Relaxed structures from a DFT study of In on B's site at the coherent twin boundary on (111) in BN (F-43m)

They can include metastable forms and reference structures, such as a clean host or a free molecule. Learned potentials proposed many of the starting structures, and made any amorphous part.

A guest at one site (B191InN192), relaxed in r2SCAN:
384
Lattice="7.6573 -4.4209 0 0 8.8419 0 0 0 33.382" pbc="T T T"
N 3.818 -2.204 1.507
N 6.379 -2.211 1.515
N 0 0 1.523
N 2.553 0.002 1.515
N 5.105 0 1.52
N 1.279 2.209 1.515
N 3.84 2.217 1.507
N 6.383 2.209 1.515
N 0 4.408 1.507
N 2.553 4.421 1.52
N 5.105 4.423 1.515
N 1.275 6.63 1.515
B 5.087 -2.937 2.02
B 1.277 -0.737 2.041
B 3.824 -0.733 2.037
B 6.38 -0.743 2.037
B 0 1.474 2.041
B 2.571 1.484 2.02
B 5.111 1.475 2.037
B 1.278 3.678 2.037
B 3.834 3.688 2.037
B 6.381 3.684 2.041
B 0 5.874 2.02
B 2.547 5.896 2.037
N 5.066 -2.925 3.557
N 1.28 -0.739 3.609
N 3.823 -0.727 3.604
N 6.376 -0.747 3.604
N 0 1.477 3.61
N 2.591 1.496 3.557
N 5.117 1.474 3.604
N 1.282 3.674 3.604
N 3.835 3.694 3.604
N 6.378 3.682 3.609
N 0 5.85 3.557
N 2.541 5.895 3.604
B 6.317 -3.647 4.088
B 2.548 -1.471 4.131
B 5.086 -1.462 4.121
B 3.849 0.748 4.121
B 6.381 0.714 4.121
B 1.341 0.774 4.088
B 0 2.942 4.131
B 5.11 2.95 4.131
B 2.572 2.959 4.121
B 1.277 5.135 4.121
B 3.809 5.169 4.121
B 0 7.293 4.088
N 6.102 -3.523 5.585
N 1.555 0.898 5.585
N 0 7.046 5.585
N 2.539 -1.466 5.699
N 5.061 -1.432 5.703
N 6.367 0.678 5.703
N 3.887 0.754 5.703
N 0 2.932 5.699
N 2.596 2.989 5.703
N 5.119 2.955 5.699
N 1.291 5.099 5.703
N 3.771 5.175 5.703
B 3.805 -2.197 6.23
B 6.313 -2.163 6.209
In 0 0 6.243
B 2.628 0.035 6.209
B 5.105 0 6.227
B 6.375 2.128 6.209
B 3.853 2.224 6.23
B 1.345 2.258 6.209
B 0 4.393 6.23
B 2.553 4.421 6.227
B 5.03 4.456 6.209
B 1.283 6.549 6.209
N 3.821 -2.206 7.804
N 6.374 -2.215 7.808
N 2.552 0.008 7.808
N 5.105 0 7.806
N 1.284 2.206 7.808
N 3.837 2.215 7.804
N 6.389 2.207 7.808
N 0 4.412 7.804
N 2.553 4.421 7.806
N 5.106 4.429 7.808
N 1.269 6.628 7.808
N 0 0 8.153
B 5.1 -2.944 8.338
B 3.829 -0.734 8.335
B 6.378 -0.739 8.335
B 2.558 1.477 8.338
B 5.108 1.472 8.335
B 1.279 3.682 8.335
B 3.829 3.687 8.335
B 0 5.888 8.338
B 2.55 5.893 8.335
B 1.292 -0.746 8.424
B 0 1.491 8.424
B 6.366 3.675 8.424
N 5.106 -2.948 9.922
N 3.833 -0.737 9.918
N 6.38 -0.733 9.918
N 2.552 1.473 9.922
N 5.103 1.471 9.918
N 1.278 3.688 9.918
N 3.825 3.683 9.918
N 0 5.896 9.922
N 2.555 5.892 9.918
N 1.305 -0.753 9.978
N 0 1.507 9.978
N 6.353 3.667 9.978
B 3.831 -2.211 10.442
B 5.105 0 10.441
B 3.827 2.21 10.442
B 0 4.423 10.442
B 2.553 4.421 10.441
B 6.377 -2.199 10.463
B 0 0 10.479
B 2.565 -0.002 10.463
B 1.281 2.222 10.463
B 6.374 2.201 10.463
B 5.093 4.419 10.463
B 1.284 6.622 10.463
N 3.828 -2.21 12.007
N 6.375 -2.206 12.018
N 0 0 12.025
N 2.56 0.003 12.018
N 5.105 0 12.007
N 1.283 2.215 12.018
N 3.83 2.211 12.007
N 6.381 2.203 12.018
N 0 4.419 12.007
N 2.553 4.421 12.007
N 5.098 4.424 12.018
N 1.277 6.624 12.018
B 6.377 -3.682 12.537
B 2.554 -1.475 12.533
B 5.102 -1.472 12.532
B 1.281 0.739 12.537
B 3.832 0.738 12.532
B 6.381 0.733 12.532
B 0 2.949 12.533
B 2.556 2.949 12.532
B 5.104 2.946 12.533
B 1.277 5.154 12.532
B 3.826 5.159 12.532
B 0 7.363 12.537
N 6.38 -3.683 14.094
N 2.553 -1.474 14.092
N 5.103 -1.473 14.092
N 1.278 0.738 14.094
N 3.831 0.738 14.092
N 6.382 0.734 14.092
N 0 2.948 14.092
N 2.555 2.948 14.092
N 5.105 2.947 14.092
N 1.276 5.155 14.092
N 3.827 5.159 14.092
N 0 7.367 14.094
B 5.103 -2.946 14.612
B 1.277 -0.737 14.612
B 3.829 -0.736 14.612
B 6.381 -0.737 14.612
B 0 1.474 14.612
B 2.555 1.475 14.612
B 5.106 1.473 14.612
B 1.277 3.684 14.612
B 3.829 3.685 14.612
B 6.381 3.684 14.612
B 0 5.892 14.612
B 2.552 5.894 14.612
N 5.105 -2.947 16.171
N 1.277 -0.737 16.171
N 3.829 -0.736 16.171
N 6.381 -0.737 16.171
N 0 1.474 16.171
N 2.553 1.474 16.171
N 5.106 1.474 16.171
N 1.277 3.684 16.171
N 3.829 3.684 16.171
N 6.381 3.684 16.171
N 0 5.894 16.171
N 2.552 5.895 16.171
B 3.829 -2.21 16.69
B 6.381 -2.211 16.69
B 0 0 16.69
B 2.553 0 16.69
B 5.105 0 16.69
B 1.277 2.21 16.69
B 3.829 2.211 16.69
B 6.382 2.21 16.69
B 0 4.42 16.69
B 2.553 4.421 16.69
B 5.105 4.421 16.69
B 1.276 6.631 16.69
N 3.829 -2.21 18.25
N 6.381 -2.211 18.25
N 0 0 18.25
N 2.553 0 18.25
N 5.105 0 18.25
N 1.277 2.21 18.25
N 3.829 2.21 18.25
N 6.382 2.21 18.25
N 0 4.421 18.25
N 2.553 4.421 18.25
N 5.105 4.421 18.25
N 1.276 6.631 18.25
B 6.381 -3.684 18.769
B 2.553 -1.474 18.769
B 5.105 -1.474 18.769
B 1.277 0.737 18.769
B 3.829 0.737 18.769
B 6.381 0.737 18.769
B 0 2.947 18.769
B 2.553 2.947 18.769
B 5.105 2.947 18.769
B 1.277 5.158 18.769
B 3.829 5.158 18.769
B 0 7.368 18.769
N 6.381 -3.684 20.328
N 2.553 -1.474 20.328
N 5.105 -1.474 20.328
N 1.277 0.737 20.328
N 3.829 0.737 20.328
N 6.381 0.737 20.328
N 0 2.947 20.328
N 2.553 2.947 20.328
N 5.105 2.947 20.328
N 1.277 5.158 20.328
N 3.829 5.158 20.328
N 0 7.368 20.328
B 5.105 -2.947 20.847
B 1.277 -0.737 20.847
B 3.829 -0.737 20.847
B 6.381 -0.737 20.847
B 0 1.474 20.847
B 2.553 1.474 20.847
B 5.105 1.474 20.847
B 1.277 3.684 20.847
B 3.829 3.684 20.847
B 6.381 3.684 20.847
B 0 5.894 20.847
B 2.553 5.894 20.847
N 5.105 -2.947 22.407
N 1.277 -0.737 22.407
N 3.829 -0.737 22.407
N 6.381 -0.737 22.407
N 0 1.474 22.407
N 2.553 1.474 22.407
N 5.105 1.474 22.407
N 1.277 3.684 22.407
N 3.829 3.684 22.407
N 6.381 3.684 22.407
N 0 5.894 22.407
N 2.553 5.894 22.407
B 3.829 -2.211 22.926
B 6.381 -2.211 22.926
B 0 0 22.926
B 2.553 0 22.926
B 5.105 0 22.926
B 1.277 2.21 22.926
B 3.829 2.21 22.926
B 6.381 2.21 22.926
B 0 4.421 22.926
B 2.553 4.421 22.926
B 5.105 4.421 22.926
B 1.277 6.631 22.926
N 3.829 -2.211 24.485
N 6.381 -2.211 24.485
N 0 0 24.485
N 2.553 0 24.485
N 5.105 0 24.485
N 1.277 2.21 24.485
N 3.829 2.21 24.485
N 6.381 2.21 24.485
N 0 4.421 24.485
N 2.553 4.421 24.485
N 5.105 4.421 24.485
N 1.277 6.631 24.485
B 6.381 -3.684 25.008
B 2.553 -1.474 25.008
B 5.105 -1.474 25.008
B 1.277 0.737 25.008
B 3.829 0.737 25.008
B 6.381 0.737 25.008
B 0 2.947 25.008
B 2.553 2.947 25.008
B 5.105 2.947 25.008
B 1.277 5.158 25.008
B 3.829 5.158 25.008
B 0 7.368 25.008
N 6.381 -3.684 26.58
N 2.553 -1.474 26.581
N 5.105 -1.474 26.58
N 1.277 0.737 26.58
N 3.829 0.737 26.58
N 6.381 0.737 26.58
N 0 2.947 26.581
N 2.553 2.947 26.58
N 5.105 2.947 26.581
N 1.277 5.158 26.58
N 3.829 5.158 26.58
N 0 7.368 26.58
B 3.829 -2.211 27.102
B 6.381 -2.211 27.102
B 0 0 27.102
B 2.553 0 27.102
B 5.105 0 27.102
B 1.277 2.21 27.102
B 3.829 2.21 27.102
B 6.381 2.21 27.102
B 0 4.421 27.102
B 2.553 4.421 27.102
B 5.105 4.421 27.102
B 1.276 6.631 27.102
N 3.829 -2.211 28.661
N 6.381 -2.211 28.661
N 0 0 28.66
N 2.553 0 28.661
N 5.105 0 28.661
N 1.277 2.21 28.661
N 3.829 2.21 28.661
N 6.381 2.21 28.661
N 0 4.421 28.661
N 2.553 4.421 28.661
N 5.105 4.421 28.661
N 1.276 6.631 28.661
B 5.105 -2.947 29.18
B 1.276 -0.737 29.18
B 3.829 -0.737 29.18
B 6.381 -0.737 29.18
B 0 1.473 29.18
B 2.553 1.473 29.18
B 5.105 1.473 29.18
B 1.277 3.684 29.18
B 3.829 3.684 29.18
B 6.382 3.684 29.18
B 0 5.894 29.18
B 2.553 5.894 29.18
N 5.105 -2.948 30.74
N 1.276 -0.737 30.739
N 3.829 -0.737 30.739
N 6.381 -0.737 30.739
N 0 1.473 30.739
N 2.553 1.473 30.74
N 5.105 1.473 30.739
N 1.277 3.684 30.739
N 3.829 3.684 30.739
N 6.382 3.684 30.739
N 0 5.894 30.74
N 2.553 5.894 30.739
B 6.382 -3.685 31.259
B 2.552 -1.473 31.257
B 5.105 -1.474 31.259
B 1.276 0.736 31.259
B 3.829 0.737 31.259
B 6.381 0.736 31.259
B 0 2.946 31.257
B 2.553 2.947 31.259
B 5.106 2.948 31.257
B 1.277 5.157 31.259
B 3.829 5.158 31.259
B 0 7.368 31.259
N 6.382 -3.685 32.819
N 2.55 -1.473 32.815
N 5.104 -1.473 32.819
N 1.276 0.736 32.819
N 3.83 0.737 32.819
N 6.381 0.736 32.819
N 0 2.944 32.815
N 2.554 2.948 32.819
N 5.107 2.948 32.815
N 1.276 5.157 32.819
N 3.828 5.158 32.819
N 0 7.369 32.819
B 3.824 -2.208 33.334
B 6.381 -2.211 33.337
B 0 0 33.341
B 2.552 0 33.337
B 5.105 0 33.339
B 1.276 2.21 33.337
B 3.834 2.213 33.334
B 6.382 2.211 33.337
B 0 4.415 33.334
B 2.553 4.421 33.339
B 5.106 4.421 33.337
B 1.276 6.632 33.337

A guest at one site (B191InN192), relaxed in r2SCAN:
384
Lattice="7.6573 -4.4209 0 0 8.8419 0 0 0 33.382" pbc="T T T"
N 3.828 -2.21 1.531
N 6.381 -2.211 1.531
N -0.001 0 1.532
N 2.552 0 1.532
N 5.104 0 1.531
N 1.276 2.21 1.532
N 3.828 2.21 1.531
N 6.38 2.21 1.531
N -0.001 4.421 1.531
N 2.552 4.421 1.531
N 5.104 4.421 1.531
N 1.276 6.632 1.531
B 5.105 -2.948 2.05
B 6.381 -0.737 2.05
B 5.104 1.473 2.05
B 3.828 3.684 2.05
B -0.001 5.895 2.05
B 2.552 5.895 2.05
B 1.275 -0.737 2.051
B 3.828 -0.737 2.05
B -0.001 1.473 2.051
B 2.552 1.473 2.051
B 1.275 3.684 2.05
B 6.38 3.684 2.05
N 5.105 -2.948 3.609
N 1.275 -0.737 3.611
N 3.828 -0.737 3.61
N 6.381 -0.738 3.609
N -0.001 1.473 3.611
N 2.551 1.473 3.611
N 5.103 1.473 3.609
N 7.657 1.474 3.609
N 1.275 3.684 3.61
N 3.827 3.683 3.609
N 6.38 3.684 3.61
N 2.551 5.895 3.609
B 6.38 -3.685 4.129
B 2.551 -1.474 4.129
B 5.105 -1.474 4.128
B 1.275 0.737 4.131
B 3.827 0.736 4.129
B 6.38 0.737 4.126
B -0.001 2.947 4.129
B 2.551 2.947 4.129
B 5.103 2.946 4.128
B 7.656 2.947 4.129
B 1.275 5.158 4.128
B 3.828 5.157 4.126
N 5.105 -1.475 5.688
N 7.656 -1.474 5.69
N 1.275 0.736 5.692
N 3.828 0.736 5.69
N 6.38 0.736 5.682
N 2.551 2.947 5.69
N 5.102 2.946 5.688
N 7.656 2.947 5.69
N 1.275 5.159 5.688
N 3.827 5.157 5.682
N 6.38 5.157 5.69
N 2.552 7.368 5.69
B 6.381 -2.211 6.209
B 2.551 -0.001 6.211
B 5.107 0 6.204
B 7.654 0.002 6.204
B 1.275 2.21 6.211
B 3.827 2.209 6.209
B 6.378 2.207 6.204
B 2.553 4.423 6.204
B 5.101 4.421 6.204
B 7.656 4.42 6.211
B 1.275 6.632 6.209
B 3.829 6.628 6.204
N 6.381 -2.212 7.772
N 2.554 -0.002 7.773
N 5.11 -0.002 7.761
N 7.654 0.006 7.761
N 1.275 2.213 7.773
N 3.826 2.209 7.772
N 6.375 2.204 7.761
N 2.554 4.427 7.761
N 5.097 4.419 7.761
N 7.653 4.419 7.773
N 1.275 6.633 7.772
N 3.832 6.625 7.761
B 7.656 -2.948 8.298
B 3.846 -0.748 8.277
B 6.386 -0.737 8.292
B 2.551 1.473 8.298
B 5.101 1.468 8.292
B 7.653 1.478 8.292
B 1.275 3.705 8.277
B 3.822 3.684 8.292
B 6.361 3.673 8.277
B 2.554 5.899 8.292
B 5.106 5.889 8.292
B 1.275 8.104 8.298
N 3.867 -0.761 9.827
N 1.275 3.73 9.827
N 6.34 3.66 9.826
N 7.653 -2.946 9.88
N 6.392 -0.737 9.871
N 2.554 1.475 9.88
N 5.098 1.462 9.871
N 7.649 1.484 9.871
N 3.815 3.684 9.871
N 2.558 5.904 9.871
N 5.109 5.882 9.871
N 1.275 8.101 9.88
B 6.385 -2.214 10.401
B 2.616 -0.038 10.361
B 5.124 -0.012 10.393
B 7.655 0.023 10.393
B 3.822 2.207 10.401
B 6.36 2.197 10.393
B 1.275 2.284 10.361
B 2.552 4.444 10.393
B 5.083 4.409 10.393
B 7.591 4.383 10.361
B 1.275 6.637 10.401
B 3.847 6.618 10.393
N 2.829 -0.161 11.857
N 1.275 2.53 11.857
N 7.379 4.26 11.856
N 6.393 -2.219 11.969
N 5.162 -0.017 11.974
N 7.642 0.058 11.974
N 3.814 2.202 11.969
N 6.336 2.168 11.974
N 5.045 4.403 11.974
N 2.566 4.479 11.974
N 1.275 6.646 11.969
N 3.871 6.589 11.974
B 5.128 -1.488 12.5
B 7.649 -1.392 12.479
In 1.275 0.736 12.524
B 3.902 0.701 12.479
B 6.38 0.736 12.499
B 5.08 2.933 12.5
B 7.588 2.899 12.479
B 2.558 3.029 12.479
B 6.305 5.122 12.479
B 1.275 5.185 12.5
B 3.827 5.157 12.499
B 2.619 7.32 12.479
N 2.558 -1.47 14.078
N 5.111 -1.478 14.074
N 3.828 0.729 14.078
N 6.38 0.736 14.079
N 5.097 2.943 14.074
N 0.006 2.95 14.078
N 2.545 2.95 14.078
N 7.65 2.951 14.078
N 6.381 5.15 14.078
N 1.275 5.166 14.074
N 3.828 5.157 14.079
N 1.276 0.736 14.435
B 3.833 -0.74 14.602
B 6.382 -0.736 14.602
B 5.104 1.472 14.602
B 7.655 1.474 14.603
B 1.275 3.689 14.602
B 3.827 3.684 14.602
B 6.376 3.681 14.602
B 2.553 5.895 14.603
B 5.104 5.893 14.603
B 7.641 -2.938 14.693
B 2.568 1.482 14.693
B 1.276 8.086 14.693
N 5.101 -2.946 16.173
N 7.626 -2.929 16.232
N 3.829 -0.738 16.173
N 6.377 -0.736 16.173
N 2.583 1.491 16.232
N 5.107 1.475 16.173
N 1.276 3.685 16.173
N 3.831 3.685 16.173
N 6.38 3.683 16.173
N 0 5.891 16.173
N 2.552 5.891 16.173
N 1.276 8.069 16.232
B 6.366 -2.202 16.721
B 2.56 -0.005 16.721
B 5.105 0.002 16.694
B 7.655 -0.001 16.694
B 1.276 2.22 16.721
B 3.843 2.219 16.72
B 6.383 2.209 16.694
B 2.554 4.42 16.694
B 5.104 4.423 16.694
B 7.649 4.416 16.721
B 1.276 6.614 16.721
B 3.826 6.63 16.694
N 6.371 -2.205 18.275
N 2.556 -0.002 18.273
N 5.104 0.002 18.26
N 7.656 -0.002 18.26
N 1.276 2.214 18.273
N 3.839 2.216 18.275
N 6.383 2.21 18.26
N 2.553 4.419 18.26
N 5.105 4.423 18.26
N 7.654 4.419 18.273
N 1.276 6.619 18.275
N 3.827 6.631 18.26
B 6.377 -3.682 18.788
B 5.1 -1.471 18.786
B 7.653 -1.471 18.788
B 1.276 0.737 18.788
B 3.833 0.739 18.788
B 6.381 0.737 18.779
B 2.556 2.95 18.788
B 5.109 2.95 18.786
B 1.276 5.152 18.786
B 3.828 5.158 18.779
B -0.001 7.364 18.788
B 2.553 7.364 18.788
N 6.38 -3.683 20.346
N 5.102 -1.472 20.346
N 7.656 -1.473 20.346
N 1.276 0.737 20.346
N 3.83 0.738 20.346
N 6.381 0.737 20.342
N 2.554 2.948 20.346
N 5.108 2.949 20.346
N 1.276 5.154 20.346
N 3.829 5.158 20.342
N 0 7.367 20.346
N 2.553 7.367 20.346
B 5.103 -2.946 20.864
B 7.656 -2.947 20.864
B 3.828 -0.736 20.866
B 6.38 -0.736 20.864
B 2.553 1.474 20.864
B 5.106 1.475 20.864
B 1.276 3.684 20.866
B 3.83 3.685 20.864
B 6.382 3.685 20.866
B 0 5.893 20.864
B 2.552 5.893 20.864
B 1.276 8.104 20.864
N 5.104 -2.947 22.423
N 1.276 -0.737 22.424
N 3.828 -0.736 22.425
N 6.381 -0.736 22.423
N 0 1.474 22.424
N 2.553 1.474 22.424
N 5.106 1.474 22.423
N 1.276 3.684 22.425
N 3.829 3.685 22.423
N 6.382 3.685 22.425
N 0 5.894 22.423
N 2.553 5.894 22.423
B 3.828 -2.21 22.943
B 6.381 -2.21 22.942
B 0 0 22.943
B 2.552 0 22.943
B 5.105 0.001 22.943
B 1.276 2.211 22.943
B 3.829 2.211 22.942
B 6.382 2.211 22.943
B 0 4.421 22.943
B 2.553 4.421 22.943
B 5.105 4.421 22.943
B 1.276 6.631 22.942
N 3.829 -2.21 24.502
N 6.381 -2.21 24.501
N 0 0 24.502
N 2.552 0 24.502
N 5.105 0 24.502
N 1.276 2.211 24.502
N 3.829 2.211 24.501
N 6.381 2.211 24.502
N 0 4.421 24.502
N 2.553 4.421 24.502
N 5.105 4.421 24.502
N 1.276 6.632 24.501
B 6.381 -3.684 25.025
B 2.553 -1.473 25.025
B 5.105 -1.473 25.025
B 1.276 0.737 25.025
B 3.829 0.737 25.025
B 6.381 0.737 25.025
B 0 2.948 25.025
B 2.553 2.948 25.025
B 5.105 2.948 25.025
B 1.276 5.158 25.025
B 3.829 5.158 25.025
B 0 7.368 25.025
N 6.381 -3.684 26.597
N 2.553 -1.473 26.597
N 5.105 -1.473 26.597
N 1.276 0.737 26.597
N 3.829 0.737 26.597
N 6.381 0.737 26.597
N 0 2.948 26.597
N 2.553 2.948 26.597
N 5.105 2.948 26.597
N 1.276 5.158 26.597
N 3.829 5.158 26.597
N 0 7.369 26.597
B 3.829 -2.21 27.119
B 6.381 -2.21 27.119
B 0 0 27.119
B 2.553 0 27.119
B 5.105 0 27.119
B 1.276 2.211 27.119
B 3.829 2.211 27.119
B 6.381 2.211 27.119
B 0 4.421 27.119
B 2.553 4.421 27.119
B 5.105 4.421 27.119
B 1.276 6.632 27.119
N 3.829 -2.21 28.677
N 6.381 -2.21 28.677
N 0 0 28.677
N 2.552 0 28.677
N 5.105 0 28.677
N 1.276 2.211 28.677
N 3.829 2.211 28.677
N 6.381 2.211 28.677
N 0 4.421 28.677
N 2.552 4.421 28.677
N 5.105 4.421 28.677
N 1.276 6.632 28.677
B 5.105 -2.947 29.197
B 1.276 -0.737 29.197
B 3.829 -0.737 29.197
B 6.381 -0.737 29.197
B 0 1.474 29.197
B 2.552 1.474 29.197
B 5.105 1.474 29.197
B 1.276 3.684 29.197
B 3.829 3.684 29.197
B 6.381 3.684 29.197
B 0 5.895 29.197
B 2.552 5.895 29.197
N 5.105 -2.947 30.756
N 1.276 -0.737 30.756
N 3.828 -0.737 30.756
N 6.381 -0.737 30.756
N 0 1.474 30.756
N 2.552 1.474 30.756
N 5.105 1.474 30.756
N 1.276 3.684 30.756
N 3.828 3.684 30.756
N 6.381 3.684 30.756
N 0 5.895 30.756
N 2.552 5.895 30.756
B 6.381 -3.684 31.275
B 2.552 -1.473 31.275
B 5.105 -1.473 31.275
B 1.276 0.737 31.275
B 3.828 0.737 31.275
B 6.381 0.737 31.275
B 0 2.947 31.275
B 2.552 2.947 31.275
B 5.105 2.947 31.275
B 1.276 5.158 31.275
B 3.828 5.158 31.275
B 0 7.368 31.275
N 6.381 -3.684 32.834
N 2.552 -1.473 32.834
N 5.105 -1.474 32.834
N 1.276 0.737 32.835
N 3.828 0.737 32.834
N 6.381 0.737 32.834
N 0 2.947 32.834
N 2.552 2.947 32.834
N 5.104 2.947 32.834
N 1.276 5.158 32.834
N 3.828 5.158 32.834
N 0 7.368 32.834
B 3.828 -2.21 33.353
B 6.381 -2.211 33.353
B 0 0 33.354
B 2.552 0 33.354
B 5.104 0 33.353
B 1.276 2.211 33.354
B 3.828 2.21 33.353
B 6.381 2.211 33.353
B 0 4.421 33.353
B 2.552 4.421 33.353
B 5.104 4.421 33.353
B 1.276 6.632 33.353
